Relaxed structures from a DFT study of N on O's site in amorphous In-Ga oxide (In:Ga = 2:1)

They can include metastable forms and reference structures, such as a clean host or a free molecule. Learned potentials proposed many of the starting structures, and made any amorphous part.

A periodic cell (Ga24In48NO107, charge +1), relaxed in r2SCAN:
180
Lattice="13.1454 0 0 0 13.1454 0 0 0 13.1454" pbc="T T T"
In 7.615 0.942 0.11
Ga 10.767 2.578 0.337
O 11.773 5.897 0.388
O 4.782 6.691 0.418
O 9.53 8.206 0.549
O 3.41 11.768 0.487
O 11.298 10.701 0.596
O 8.873 12.554 0.631
In 12.182 12.636 0.68
O 6.39 2.528 0.835
O 7.167 5.518 0.794
O 2.392 8.717 0.806
In 9.204 10.5 0.849
O 5.912 12.929 0.77
O 3.78 1.375 0.884
O 1.471 5.684 0.933
O 7.094 9.887 0.874
O 0.699 0.89 1.029
In 7.5 7.687 1.02
O 3.915 4.055 1.234
O 9.083 2.122 1.298
In 13.01 4.471 1.511
Ga 12.578 9.717 1.667
O 0.985 10.917 1.748
In 5.485 11.15 1.722
In 7.904 3.832 1.826
In 10.743 6.768 1.914
In 2.409 13.042 1.87
O 12.77 7.864 2.03
O 11.464 3.013 2.092
In 5.322 5.658 2.228
In 5.344 1.303 2.419
In 9.186 0.23 2.517
O 4.476 9.525 2.481
O 11.458 13.113 2.612
O 9.304 5.184 2.721
O 1.211 3.37 2.85
Ga 2.98 3.778 2.8
O 6.652 7.279 2.847
In 2.423 9.596 2.792
In 12.97 1.647 2.891
O 9.349 11.1 2.868
O 4.173 12.628 3.105
O 7.217 0.996 3.245
O 6.306 4.016 3.152
O 12.139 5.507 3.274
O 9.899 7.912 3.379
O 11.926 10.055 3.419
O 1.481 0.457 3.731
O 3.784 5.231 3.671
Ga 0.258 6.905 3.687
O 3.985 2.423 3.753
O 6.333 11.181 3.762
O 1.848 7.954 3.902
Ga 11.007 11.627 3.883
In 10.595 4.043 4.047
In 5.704 8.837 4.107
In 8.399 6.778 4.341
O 1.605 10.679 4.531
O 12.302 2.511 4.648
Ga 10.887 8.864 4.643
Ga 4.73 11.686 4.641
O 9.413 12.99 4.579
In 8.208 10.898 4.673
O 1.312 5.696 4.777
O 7.643 8.746 4.946
Ga 0.844 12.271 4.916
In 5.28 3.922 4.988
Ga 2.966 6.564 5.091
O 4.67 7.344 5.087
O 12.438 7.782 5.113
In 7.885 1.382 5.153
O 12.185 12.435 5.217
In 3.06 1.327 5.327
N 9.685 2.501 5.318
O 4.337 10.038 5.276
O 10.242 10.527 5.331
In 0.431 3.969 5.354
O 6.95 5.686 5.407
O 9.699 5.447 5.535
In 0.997 9.068 5.736
In 11.126 1.019 5.857
O 4.227 12.787 6.019
O 6.833 3.008 6.089
O 9.965 8.093 6.192
O 1.825 2.808 6.34
O 4.084 5.262 6.343
O 1.635 13.093 6.396
Ga 5.656 6.452 6.494
O 4.427 2.39 6.585
In 11.281 6.543 6.561
O 2.395 7.747 6.579
O 7.478 10.776 6.637
O 9.572 2.895 6.758
O 12.233 4.725 6.757
O 7.22 0.513 6.933
In 8.158 4.518 6.872
O 12.62 9.907 7.039
In 3.97 9.092 7.099
In 8.263 8.9 7.164
O 5.948 8.127 7.301
In 10.904 11.085 7.261
Ga 3.037 12.072 7.389
O 10.117 13.03 7.416
O 12.243 1.787 7.477
O 2.108 10.413 7.471
Ga 5.999 2.022 7.658
In 3.212 3.922 7.668
In 0.989 1.371 7.932
O 6.468 5.371 7.921
In 6.384 11.938 7.878
In 11.228 3.486 8.192
O 4.511 11.096 8.151
Ga 8.745 0.858 8.283
Ga 0.615 10.012 8.509
O 9.554 10.147 8.516
O 7.568 2.321 8.713
O 9.43 4.633 8.726
O 11.201 6.851 8.654
O 2.509 0.066 8.815
O 8.22 7.563 8.831
O 5.393 0.61 8.956
O 4.808 3.267 9.003
O 2.121 5.353 8.979
O 2.056 2.745 9.086
O 3.912 8.537 9.175
Ga 9.508 6.377 9.328
O 0.647 8.366 9.348
O 10.057 1.866 9.415
In 6.164 7.821 9.365
O 7.88 12.477 9.408
Ga 5.839 4.685 9.513
O 12.944 11.232 9.563
In 2.423 7.243 9.708
O 6.417 9.85 9.824
O 12.41 3.979 9.885
In 3.694 1.639 9.989
Ga 1.094 4.176 9.979
Ga 12.229 7.571 9.995
Ga 9.079 11.076 10.013
In 4.312 10.427 10.198
O 5.176 6.281 10.277
O 0.093 1.086 10.377
In 8.622 3.111 10.44
Ga 6.446 0.345 10.498
In 1.312 12.463 10.464
In 11.219 0.702 10.627
O 7.229 4.568 10.706
O 10.548 11.919 10.748
O 11.06 8.72 10.898
O 2.386 10.708 10.858
O 9.841 6.373 11.137
O 13.039 6.377 11.148
O 7.841 1.264 11.286
O 5.468 12.032 11.325
In 11.976 10.486 11.458
O 2.598 0.653 11.606
O 5.093 1.468 11.638
O 1.843 3.708 11.612
In 11.498 4.931 11.641
O 8.794 10.045 11.613
O 2.584 7.06 11.809
Ga 9.435 8.103 11.764
O 4.696 4.234 11.914
In 6.697 9.861 11.904
O 7.385 7.72 11.998
O 9.949 3.537 12.074
In 6.229 5.771 12.095
O 4.676 9.38 12.101
In 0.873 1.932 12.238
O 0.231 11.92 12.254
Ga 4.33 13.111 12.62
O 11.232 0.951 12.706
In 2.967 5.127 12.715
O 0.044 9.226 12.777
O 12.554 3.337 12.873
Ga 3.763 8.069 12.942
In 1.819 10.485 12.875
Ga 4.789 2.806 13.065
In 0.51 7.241 13.079

A periodic cell (Ga24In48NO107, charge +1), relaxed in HSE06:
180
Lattice="13.1454 0 0 0 13.1454 0 0 0 13.1454" pbc="T T T"
In 7.601 0.943 0.113
Ga 10.763 2.579 0.335
O 11.757 5.885 0.39
O 4.779 6.684 0.42
O 3.385 11.789 0.497
O 9.538 8.207 0.562
O 11.288 10.709 0.597
O 8.841 12.56 0.656
In 12.184 12.64 0.682
O 7.162 5.51 0.798
O 2.411 8.727 0.796
O 5.907 12.915 0.776
O 3.79 1.371 0.898
O 6.38 2.512 0.856
O 1.446 5.686 0.895
O 7.104 9.876 0.874
In 9.199 10.515 0.862
O 0.7 0.888 1.024
In 7.527 7.667 1.034
O 3.904 4.051 1.225
O 9.068 2.137 1.29
In 13.006 4.467 1.502
Ga 12.564 9.715 1.667
In 5.503 11.141 1.729
In 7.886 3.832 1.836
O 0.975 10.88 1.758
In 10.747 6.75 1.926
In 2.423 13.072 1.869
O 12.747 7.863 2.034
O 11.466 3.008 2.086
In 5.309 5.67 2.231
In 5.353 1.272 2.425
In 9.185 0.25 2.515
O 4.462 9.569 2.531
O 11.457 13.121 2.598
O 9.303 5.164 2.723
O 1.22 3.356 2.79
Ga 2.986 3.758 2.792
O 6.652 7.285 2.838
In 2.407 9.583 2.78
In 12.976 1.657 2.885
O 9.332 11.108 2.874
O 4.177 12.636 3.117
O 6.303 4.054 3.158
O 7.227 1.025 3.265
O 12.136 5.504 3.265
O 9.896 7.891 3.384
O 11.896 10.065 3.412
O 1.48 0.455 3.716
O 3.772 5.215 3.655
Ga 0.244 6.903 3.69
O 3.996 2.413 3.755
O 6.336 11.191 3.765
O 1.832 7.948 3.885
Ga 10.994 11.65 3.881
In 10.595 4.042 4.045
In 5.694 8.825 4.122
In 8.395 6.777 4.341
O 1.602 10.673 4.534
O 12.322 2.538 4.636
Ga 10.881 8.873 4.626
Ga 4.725 11.672 4.637
O 9.444 13.017 4.557
In 8.199 10.877 4.665
O 1.302 5.687 4.773
O 7.634 8.741 4.947
Ga 0.853 12.275 4.907
In 5.285 3.909 4.981
O 4.67 7.306 5.039
Ga 2.957 6.565 5.065
O 12.434 7.791 5.113
In 7.92 1.392 5.162
O 12.194 12.459 5.196
In 3.082 1.327 5.331
O 4.38 10.034 5.317
O 10.231 10.54 5.323
N 9.712 2.514 5.351
In 0.427 3.978 5.398
O 6.967 5.695 5.418
O 9.703 5.461 5.525
In 0.986 9.073 5.726
In 11.15 1.031 5.857
O 4.222 12.776 6.017
O 6.847 3.008 6.08
O 9.975 8.111 6.184
O 1.845 2.815 6.335
O 4.088 5.243 6.327
O 1.65 13.106 6.382
Ga 5.642 6.439 6.476
O 2.398 7.769 6.541
O 4.444 2.39 6.582
In 11.27 6.551 6.553
O 7.49 10.77 6.639
O 9.591 2.942 6.747
O 12.228 4.746 6.772
O 7.231 0.509 6.925
In 8.159 4.528 6.867
O 12.63 9.953 7.033
In 3.947 9.102 7.122
In 8.285 8.907 7.158
In 10.889 11.087 7.243
O 5.891 8.104 7.29
Ga 3.045 12.077 7.402
O 10.134 13.038 7.409
O 12.265 1.813 7.469
O 2.115 10.425 7.484
Ga 6.017 2.019 7.651
In 3.233 3.92 7.668
In 1.006 1.378 7.906
O 6.464 5.354 7.911
In 6.386 11.943 7.859
In 11.228 3.494 8.197
O 4.524 11.109 8.175
Ga 8.75 0.832 8.299
Ga 0.616 10.019 8.508
O 9.559 10.16 8.51
O 11.186 6.878 8.638
O 7.584 2.3 8.709
O 9.432 4.641 8.722
O 2.489 0.071 8.814
O 8.204 7.553 8.787
O 5.396 0.624 8.949
O 4.805 3.272 9.006
O 2.132 5.352 8.982
O 2.064 2.741 9.072
O 3.883 8.535 9.186
Ga 9.503 6.387 9.316
In 6.151 7.812 9.33
O 0.635 8.359 9.325
O 10.06 1.844 9.428
O 7.875 12.461 9.402
Ga 5.856 4.678 9.512
O 12.977 11.218 9.599
In 2.398 7.243 9.712
O 12.417 4 9.873
O 6.398 9.81 9.855
In 3.697 1.639 9.989
Ga 1.103 4.164 9.966
Ga 12.213 7.579 9.986
Ga 9.088 11.07 10.019
In 4.319 10.421 10.221
O 5.224 6.279 10.282
O 0.081 1.076 10.421
In 8.621 3.089 10.44
Ga 6.426 0.337 10.498
In 1.319 12.47 10.485
In 11.216 0.698 10.654
O 7.224 4.53 10.721
O 10.558 11.913 10.742
O 11.069 8.737 10.902
O 2.409 10.734 10.894
O 9.857 6.393 11.118
O 13.01 6.399 11.154
O 7.816 1.252 11.293
O 5.43 12.053 11.312
In 11.989 10.491 11.466
O 2.595 0.673 11.6
O 5.077 1.476 11.645
O 1.834 3.708 11.606
In 11.502 4.927 11.639
O 8.789 10.032 11.607
O 2.59 7.045 11.798
Ga 9.464 8.104 11.786
O 4.693 4.239 11.931
In 6.711 9.773 11.914
O 9.965 3.528 12.05
O 7.41 7.689 12.034
In 6.234 5.754 12.103
O 4.687 9.372 12.116
In 0.874 1.938 12.243
O 0.23 11.912 12.272
Ga 4.321 13.109 12.617
O 11.208 0.941 12.722
In 2.959 5.12 12.711
O 0.044 9.222 12.787
O 12.55 3.332 12.872
Ga 3.761 8.053 12.928
In 1.815 10.488 12.892
Ga 4.788 2.806 13.076
In 0.482 7.239 13.075

A periodic cell (Ga24In48NO107, net moment 1 μB), relaxed in r2SCAN:
180
Lattice="13.1454 0 0 0 13.1454 0 0 0 13.1454" pbc="T T T"
Ga 4.754 2.732 0.045
In 7.566 0.786 0.122
Ga 10.734 2.588 0.235
O 11.875 6.043 0.33
O 4.649 6.556 0.483
O 9.671 8.233 0.527
O 3.31 11.729 0.487
In 12.057 12.679 0.61
O 11.336 10.662 0.726
O 8.985 12.52 0.658
O 2.287 8.682 0.825
O 5.868 12.784 0.766
O 7.002 5.196 0.863
O 0.61 0.907 1.015
O 3.73 1.251 0.952
O 6.325 2.329 1.003
O 1.486 5.729 0.952
O 7.191 9.859 0.952
In 9.209 10.468 1.016
O 9.07 2.047 1.124
In 7.936 7.093 1.174
O 3.809 3.933 1.258
In 13.033 4.507 1.431
In 5.435 10.938 1.561
O 0.988 10.933 1.775
In 10.93 7.033 1.901
In 2.284 12.992 1.88
O 11.453 3.086 1.977
In 7.772 3.648 2.018
Ga 12.546 9.909 1.969
O 12.841 8.072 2.078
In 5.233 5.705 2.358
O 9.245 5.769 2.448
O 4.415 9.364 2.392
In 9.195 0.373 2.538
In 5.302 1.031 2.478
O 11.457 0.014 2.591
Ga 2.906 3.655 2.817
O 6.678 7.261 2.79
In 2.401 9.573 2.797
In 12.874 1.666 2.901
O 1.103 3.361 2.909
O 9.32 11.323 3.023
O 12.177 5.617 3.162
O 4.019 12.512 3.15
O 6.143 4.09 3.289
O 7.153 0.71 3.397
O 10.011 8.226 3.366
N 8.863 3.033 3.732
O 3.604 5.146 3.681
Ga 0.298 6.912 3.746
O 11.954 10.291 3.666
O 6.221 11.024 3.678
O 1.368 0.461 3.756
O 3.924 2.301 3.758
In 10.608 4.185 3.753
O 1.886 7.916 3.917
In 5.698 8.762 4.019
Ga 10.94 11.843 4.069
In 8.592 6.922 4.333
O 1.596 10.675 4.54
O 9.693 0.287 4.633
O 12.034 2.645 4.618
In 8.086 10.84 4.64
Ga 4.669 11.566 4.622
Ga 10.926 9.026 4.765
O 1.238 5.699 4.899
O 4.762 7.142 4.896
O 7.63 8.77 4.926
In 5.118 3.789 5.024
Ga 0.816 12.258 4.966
In 7.986 1.628 5.123
Ga 2.981 6.505 5.084
O 12.466 7.846 5.133
O 4.27 9.903 5.224
In 3.049 1.242 5.356
In 0.376 3.916 5.414
O 9.899 5.385 5.375
O 12.196 12.552 5.35
O 7.239 5.859 5.493
O 10.143 10.659 5.461
In 1.073 9.06 5.773
In 11.131 1.169 5.981
O 4.287 12.7 6.037
O 6.819 3.119 6.133
O 9.931 8.051 6.136
O 1.843 2.79 6.327
O 4.12 5.231 6.346
Ga 5.74 6.427 6.405
O 1.676 13.063 6.439
In 11.342 6.545 6.523
O 4.433 2.34 6.586
O 2.502 7.736 6.551
O 7.37 10.802 6.586
O 9.565 2.505 6.689
In 8.269 4.523 6.782
O 7.341 0.634 6.927
O 12.315 4.771 6.863
O 12.633 9.951 7.019
In 8.246 8.944 7.136
O 5.929 8.122 7.23
In 4.011 9.125 7.153
O 12.367 1.962 7.44
In 10.934 11.159 7.375
O 2.147 10.413 7.475
Ga 3.108 12.057 7.454
Ga 6.027 2.094 7.7
In 3.2 3.93 7.683
O 10.281 13.115 7.674
In 6.396 12.086 7.805
O 6.493 5.442 7.922
Ga 8.903 1.279 8.028
In 1.026 1.351 8.02
In 11.261 3.555 8.241
O 4.588 11.075 8.206
O 9.513 4.774 8.476
Ga 0.636 10.034 8.493
O 9.5 10.158 8.483
O 11.258 6.944 8.591
O 7.591 2.483 8.732
O 2.576 0.071 8.849
O 8.228 7.604 8.794
O 5.43 0.678 8.943
O 4.831 3.289 8.98
O 2.149 5.373 8.979
O 2.092 2.769 9.121
Ga 9.563 6.46 9.236
O 0.709 8.363 9.249
O 3.945 8.514 9.207
In 6.146 7.688 9.271
O 10.092 2.026 9.461
Ga 5.905 4.68 9.483
O 12.938 11.277 9.507
O 7.638 12.208 9.554
In 2.449 7.246 9.761
O 12.44 3.986 9.916
Ga 12.321 7.579 9.95
Ga 1.113 4.239 10.013
Ga 8.952 10.968 10.04
In 3.732 1.689 10.057
O 6.388 9.594 10.064
O 0.083 1.031 10.233
O 5.173 6.218 10.314
In 4.401 10.372 10.305
In 11.201 0.585 10.421
Ga 6.41 0.208 10.503
In 1.355 12.443 10.474
In 8.561 3.031 10.585
O 7.26 4.575 10.712
O 10.468 11.846 10.733
O 11.111 8.71 10.802
O 2.419 10.686 10.833
O 9.904 6.38 11.048
O 0 6.358 11.06
O 7.785 1.175 11.3
O 5.229 12.096 11.284
In 11.98 10.485 11.388
O 2.525 0.695 11.62
O 1.823 3.711 11.638
In 11.533 4.989 11.625
O 8.809 9.863 11.592
O 5.056 1.464 11.722
O 2.634 7.067 11.842
Ga 9.587 8.086 11.765
O 4.684 4.133 11.977
O 9.931 3.645 12.072
In 6.783 9.399 12.089
In 0.774 1.921 12.181
In 6.167 5.659 12.157
O 7.484 7.413 12.241
O 0.179 11.939 12.236
O 0.16 9.194 12.387
O 4.702 9.426 12.379
O 11.301 1.012 12.519
Ga 4.229 13.085 12.63
O 12.534 3.388 12.816
In 2.983 5.103 12.759
In 1.769 10.457 12.845
In 0.576 7.304 13.041
Ga 3.755 8.048 13.084

A periodic cell (Ga24In48NO107, net moment 1 μB), relaxed in HSE06:
180
Lattice="13.1454 0 0 0 13.1454 0 0 0 13.1454" pbc="T T T"
Ga 4.743 2.731 0.047
In 7.546 0.79 0.139
Ga 10.723 2.586 0.247
O 11.858 6.037 0.331
O 4.636 6.539 0.467
O 9.656 8.235 0.534
O 3.287 11.747 0.495
In 12.082 12.678 0.623
O 11.321 10.68 0.744
O 8.936 12.521 0.689
O 2.309 8.679 0.808
O 5.852 12.784 0.778
O 7 5.175 0.87
O 1.462 5.729 0.907
O 7.195 9.893 0.932
O 0.617 0.907 1.011
O 3.73 1.251 0.964
O 6.308 2.323 1.011
In 9.206 10.483 1.036
O 9.051 2.054 1.134
O 3.791 3.927 1.25
In 7.931 7.066 1.181
In 13.025 4.512 1.422
In 5.474 10.95 1.595
O 0.985 10.907 1.778
In 10.922 7.037 1.897
In 2.296 13.008 1.883
O 11.452 3.091 1.98
In 7.737 3.626 2.038
Ga 12.537 9.903 1.962
O 12.821 8.07 2.083
In 5.22 5.71 2.344
O 4.406 9.433 2.443
In 9.195 0.378 2.536
In 5.294 1.034 2.484
O 9.234 5.807 2.454
O 11.46 0.028 2.582
Ga 2.902 3.669 2.816
O 6.636 7.278 2.757
In 2.385 9.557 2.777
In 12.882 1.679 2.894
O 1.104 3.361 2.859
O 9.314 11.331 3.038
O 12.167 5.621 3.152
O 4.025 12.544 3.174
O 6.118 4.107 3.292
O 7.156 0.762 3.387
O 10.016 8.227 3.372
O 1.365 0.461 3.738
N 8.861 3.069 3.741
O 3.586 5.178 3.65
O 11.947 10.296 3.658
O 6.236 11.047 3.695
O 3.915 2.32 3.774
In 10.619 4.187 3.753
Ga 0.279 6.912 3.752
O 1.866 7.917 3.907
In 5.686 8.754 4.031
Ga 10.945 11.854 4.058
In 8.605 6.929 4.334
O 1.595 10.675 4.54
O 9.707 0.322 4.613
O 12.056 2.664 4.619
In 8.091 10.812 4.644
Ga 4.669 11.567 4.625
Ga 10.93 9.033 4.756
O 1.228 5.691 4.893
O 4.753 7.144 4.907
O 7.619 8.761 4.918
In 5.129 3.778 5.028
Ga 0.826 12.267 4.956
In 8.002 1.632 5.12
Ga 2.972 6.508 5.064
O 12.463 7.851 5.147
O 4.313 9.912 5.259
O 12.204 12.571 5.322
In 3.064 1.247 5.365
O 9.907 5.395 5.364
In 0.375 3.925 5.457
O 7.252 5.874 5.49
O 10.148 10.665 5.451
In 1.067 9.071 5.763
In 11.147 1.175 5.973
O 4.275 12.699 6.038
O 6.838 3.111 6.125
O 9.929 8.061 6.129
O 1.856 2.799 6.335
O 4.126 5.208 6.327
Ga 5.742 6.418 6.399
O 1.683 13.081 6.426
In 11.327 6.547 6.523
O 2.492 7.753 6.527
O 4.452 2.339 6.585
O 7.398 10.787 6.597
O 9.581 2.501 6.687
In 8.271 4.529 6.765
O 7.342 0.625 6.923
O 12.297 4.778 6.872
O 12.642 9.986 7.02
In 8.263 8.938 7.141
O 5.904 8.099 7.241
In 4.003 9.12 7.16
O 12.38 1.965 7.442
In 10.919 11.158 7.356
O 2.155 10.42 7.479
Ga 3.119 12.058 7.46
O 10.279 13.108 7.622
Ga 6.046 2.077 7.699
In 3.228 3.923 7.686
In 6.416 12.068 7.81
O 6.5 5.404 7.896
Ga 8.921 1.274 8.012
In 1.039 1.354 8.007
In 11.261 3.547 8.248
O 4.6 11.079 8.215
O 9.527 4.787 8.439
Ga 0.644 10.039 8.49
O 9.513 10.159 8.482
O 11.241 6.969 8.578
O 7.608 2.453 8.735
O 2.56 0.069 8.846
O 8.214 7.59 8.768
O 5.438 0.67 8.948
O 4.842 3.281 8.982
O 2.157 5.363 8.977
O 2.109 2.758 9.114
Ga 9.557 6.46 9.227
O 0.7 8.363 9.243
O 3.921 8.509 9.206
In 6.138 7.696 9.268
O 10.1 1.999 9.467
Ga 5.934 4.667 9.472
O 12.98 11.265 9.537
O 7.635 12.181 9.562
In 2.427 7.242 9.745
O 12.446 4.004 9.904
Ga 12.304 7.585 9.94
Ga 1.124 4.216 9.997
Ga 8.971 10.961 10.044
In 3.746 1.676 10.055
O 6.369 9.573 10.083
O 0.076 1.032 10.277
O 5.225 6.206 10.305
In 4.4 10.365 10.316
Ga 6.408 0.182 10.504
In 11.204 0.598 10.484
In 1.363 12.451 10.492
In 8.557 2.985 10.596
O 7.263 4.527 10.722
O 10.489 11.844 10.721
O 11.126 8.726 10.814
O 2.435 10.705 10.862
O 9.912 6.397 11.035
O 13.11 6.376 11.065
O 7.764 1.153 11.319
O 5.216 12.098 11.285
In 12.007 10.49 11.381
O 2.528 0.708 11.613
O 1.815 3.716 11.632
In 11.534 4.981 11.627
O 8.798 9.839 11.569
O 5.041 1.463 11.731
O 2.627 7.049 11.813
Ga 9.608 8.094 11.777
O 9.947 3.622 12.048
O 4.681 4.135 11.988
In 6.784 9.366 12.097
In 0.795 1.931 12.192
In 6.177 5.633 12.157
O 0.18 11.935 12.248
O 7.47 7.39 12.272
O 0.155 9.202 12.424
O 4.709 9.396 12.361
O 11.258 0.99 12.562
Ga 4.228 13.082 12.639
O 12.531 3.374 12.819
In 2.979 5.098 12.755
In 1.774 10.457 12.857
In 0.56 7.301 13.021
Ga 3.748 8.024 13.041

A periodic cell (Ga24In48NO107, charge -1), relaxed in r2SCAN:
180
Lattice="13.1454 0 0 0 13.1454 0 0 0 13.1454" pbc="T T T"
Ga 3.79 8.049 0.01
Ga 10.748 2.638 0.066
Ga 4.72 2.718 0.075
In 7.57 0.865 0.164
O 11.854 5.981 0.294
O 3.36 11.683 0.429
O 9.723 8.173 0.498
O 4.613 6.531 0.585
O 11.271 10.769 0.624
In 12.09 12.731 0.572
O 9.021 2.312 0.798
O 2.305 8.697 0.846
O 7.219 9.999 0.817
O 5.901 12.81 0.772
O 6.989 5.239 0.878
O 9.021 12.754 0.935
O 0.637 0.919 0.996
O 3.697 1.167 0.951
O 1.44 5.687 0.967
In 9.181 10.636 1.038
O 6.257 2.318 1.136
In 7.996 7.075 1.129
O 3.583 3.772 1.166
In 12.975 4.465 1.439
In 5.431 10.951 1.55
Ga 12.589 9.818 1.715
O 1.028 10.955 1.762
O 11.422 2.954 1.924
In 10.921 6.903 1.895
In 2.275 12.908 1.854
In 7.758 3.708 2.043
O 12.83 7.96 2.062
O 4.473 9.3 2.352
In 9.567 0.897 2.531
In 5.183 1.009 2.504
O 9.245 5.575 2.454
In 5.272 5.951 2.549
O 11.536 0.012 2.591
Ga 2.853 3.708 2.807
O 6.848 7.38 2.8
In 2.479 9.643 2.833
In 12.941 1.645 2.905
O 1.045 3.392 3
O 9.427 11.118 3.021
O 4.003 12.327 3.054
O 12.148 5.523 3.18
O 6.119 4.219 3.302
O 10.008 8.081 3.329
O 11.987 10.188 3.473
N 8.8 2.6 3.555
O 3.521 5.24 3.556
O 6.377 10.994 3.56
O 1.409 0.437 3.749
In 10.437 4.004 3.731
Ga 0.294 6.898 3.671
O 3.834 2.368 3.763
O 1.89 7.934 3.857
Ga 10.976 11.731 3.951
In 5.781 8.894 4.056
O 6.198 0.481 4.22
In 8.583 6.9 4.348
O 9.58 0.072 4.641
O 11.97 2.562 4.589
Ga 10.955 8.958 4.646
O 1.598 10.651 4.561
In 8.193 10.93 4.641
Ga 5 11.864 4.601
O 4.819 7.138 4.69
O 1.226 5.735 4.878
In 5.135 3.722 5.002
Ga 2.981 6.549 4.961
O 7.704 8.812 4.961
Ga 0.832 12.243 4.962
In 7.844 1.494 5.096
O 12.473 7.815 5.088
O 4.501 10.138 5.245
In 0.346 3.919 5.271
O 9.856 5.258 5.336
O 12.185 12.485 5.275
In 3.019 1.272 5.37
O 10.256 10.547 5.436
O 7.234 5.844 5.502
In 1.053 9.02 5.744
In 11.07 1.067 5.944
O 6.811 3.092 6.141
O 9.942 7.948 6.063
O 4.223 12.772 6.057
O 4.129 5.247 6.237
O 1.8 2.825 6.287
Ga 5.71 6.425 6.339
In 11.337 6.465 6.448
O 2.598 7.789 6.438
O 1.623 13.076 6.447
O 4.408 2.377 6.608
O 7.462 10.861 6.583
O 9.585 2.472 6.669
In 8.251 4.484 6.784
O 12.327 4.719 6.794
O 7.366 0.635 7.016
O 5.89 8.113 7.142
In 8.31 8.951 7.07
In 4.046 9.219 7.081
O 12.699 9.903 7.051
In 10.998 11.12 7.327
O 12.316 1.872 7.422
Ga 3.118 12.087 7.435
O 2.188 10.437 7.474
In 3.204 3.958 7.62
Ga 6.024 2.117 7.723
O 10.298 13.057 7.699
In 6.428 12.07 7.832
O 6.436 5.483 7.931
Ga 8.912 1.291 8.016
In 1.008 1.363 7.997
In 11.258 3.516 8.172
O 4.61 11.116 8.222
O 9.555 4.813 8.411
O 11.31 6.973 8.526
Ga 0.71 10.027 8.514
O 9.567 10.122 8.45
O 7.608 2.574 8.697
O 8.235 7.604 8.707
O 2.587 0.085 8.84
O 2.194 5.393 8.942
O 5.456 0.707 8.976
O 4.814 3.312 8.985
O 2.11 2.773 9.064
O 3.971 8.537 9.14
Ga 9.602 6.503 9.166
In 6.148 7.665 9.186
O 0.817 8.359 9.277
O 10.072 2.01 9.43
Ga 5.875 4.705 9.501
O 12.97 11.246 9.53
O 7.658 12.178 9.578
O 12.484 4.033 9.813
In 2.573 7.221 9.8
Ga 1.157 4.225 9.942
Ga 12.39 7.585 9.873
In 3.743 1.7 10.05
O 6.403 9.572 10.005
Ga 9.001 10.947 9.99
O 0.105 1.029 10.193
In 11.224 0.565 10.321
O 5.128 6.254 10.315
In 4.412 10.347 10.293
Ga 6.428 0.186 10.519
In 1.385 12.437 10.455
In 8.534 3.041 10.568
O 7.229 4.593 10.728
O 10.478 11.85 10.73
O 11.252 8.724 10.806
O 2.404 10.632 10.821
O 9.937 6.439 10.976
O 0.031 6.415 11.067
O 7.774 1.175 11.31
O 5.231 12.087 11.271
In 11.984 10.518 11.449
In 11.594 5.032 11.529
O 8.863 9.819 11.517
O 2.532 0.701 11.595
O 1.841 3.722 11.58
O 5.05 1.477 11.752
O 10.04 3.688 11.845
Ga 9.704 8.112 11.751
O 2.635 7.078 11.889
O 4.691 4.143 12.016
In 6.818 9.381 12.023
In 0.803 1.933 12.149
In 6.131 5.679 12.187
O 7.437 7.399 12.246
O 0.237 11.935 12.23
O 4.724 9.366 12.327
O 11.328 1.017 12.434
Ga 4.264 13.076 12.636
O 12.559 3.398 12.773
In 2.962 5.096 12.782
O 0.006 9.263 12.808
In 1.809 10.438 12.843
In 0.572 7.283 13.078
